Relaxed surfaces of FeGa4Al (I4/mcm)

Miller indices refer to the conventional cell with roughly a = 6.3 Å, c = 9.6 Å. A slab's termination, or an adsorbate's site, needn't be the most stable one. Unless it was free, the lattice is the bulk crystal's, which may come from another functional.

A (110) slab (4 Al, 4 Fe and 16 Ga atoms, net moment 4.5 μB), relaxed in RPBE with the first 12 atoms held:
24
Lattice="6.6492 0 0 -0.5002 6.6304 0 0 0 21.7746" pbc="T T F"
Ga 2.606 0.666 5.927
Ga 0.468 2.649 5.927
Al 0.021 0.022 6.564
Al 3.054 3.293 6.564
Fe 4.862 1.658 6.797
Fe 1.287 4.973 6.797
Ga 5.576 4.078 7.346
Ga 3.647 5.867 7.346
Ga 6.201 1.578 8.933
Ga 3.522 1.737 8.933
Ga 1.467 3.643 8.933
Ga 1.107 6.303 8.933
Ga 5.622 4.035 10.431
Ga 3.601 5.91 10.431
Fe 4.862 1.658 11.107
Fe 1.287 4.973 11.107
Al 0.002 0.002 11.195
Al 3.073 3.313 11.195
Ga 2.553 0.715 12
Ga 0.521 2.6 12
Ga 5.034 0.28 13.453
Ga 4.689 3.035 13.453
Ga 2.674 4.904 13.453
Ga -0.099 5.041 13.453

A (110) slab with N added as an adsorbate (4 Al, 4 Fe, 16 Ga and 1 N atoms, net moment 4.7 μB), relaxed in RPBE with the first 12 atoms held:
25
Lattice="6.6492 0 0 -0.5002 6.6304 0 0 0 21.7746" pbc="T T F"
Ga 5.032 0.263 5.816
Ga 4.692 3.052 5.816
Ga 2.69 4.908 5.816
Ga -0.116 5.037 5.816
Ga 2.558 0.711 7.305
Ga 0.516 2.604 7.305
Al 0 0 8.081
Fe 4.862 1.658 8.081
Al 3.074 3.315 8.081
Fe 1.287 4.973 8.081
Ga 5.639 4.02 8.933
Ga 3.584 5.926 8.933
Ga 1.468 3.601 10.338
Ga 1.071 6.245 10.337
Ga 6.298 1.556 10.405
Ga 3.625 1.821 10.355
Ga 5.502 4.249 11.668
Ga 3.607 6.04 11.785
Fe 4.876 1.754 12.514
Al 3.088 3.41 12.635
Fe 1.281 5.057 12.613
Al 6.582 0.165 12.965
Ga 0.238 2.887 13.353
Ga 3.081 0.883 13.789
N 1.03 6.414 13.844

A (110) slab (4 Al, 4 Fe and 16 Ga atoms, net moment 5.4 μB), relaxed in RPBE with the first 12 atoms held:
24
Lattice="6.6492 0 0 -0.5002 6.6304 0 0 0 21.7746" pbc="T T F"
Ga 5.032 0.263 5.816
Ga 4.692 3.052 5.816
Ga 2.69 4.908 5.816
Ga -0.116 5.037 5.816
Ga 2.558 0.711 7.305
Ga 0.516 2.604 7.305
Al 0 0 8.081
Fe 4.862 1.658 8.081
Al 3.074 3.315 8.081
Fe 1.287 4.973 8.081
Ga 5.639 4.02 8.933
Ga 3.584 5.926 8.933
Ga 6.207 1.563 10.33
Ga 3.508 1.743 10.33
Ga 1.478 3.631 10.328
Ga 1.095 6.306 10.333
Ga 5.574 4.068 11.929
Ga 3.633 5.867 11.936
Fe 4.854 1.653 12.47
Fe 1.276 4.967 12.471
Al 0.014 0.02 12.682
Al 3.045 3.288 12.682
Ga 2.588 0.674 13.347
Ga 0.466 2.637 13.344
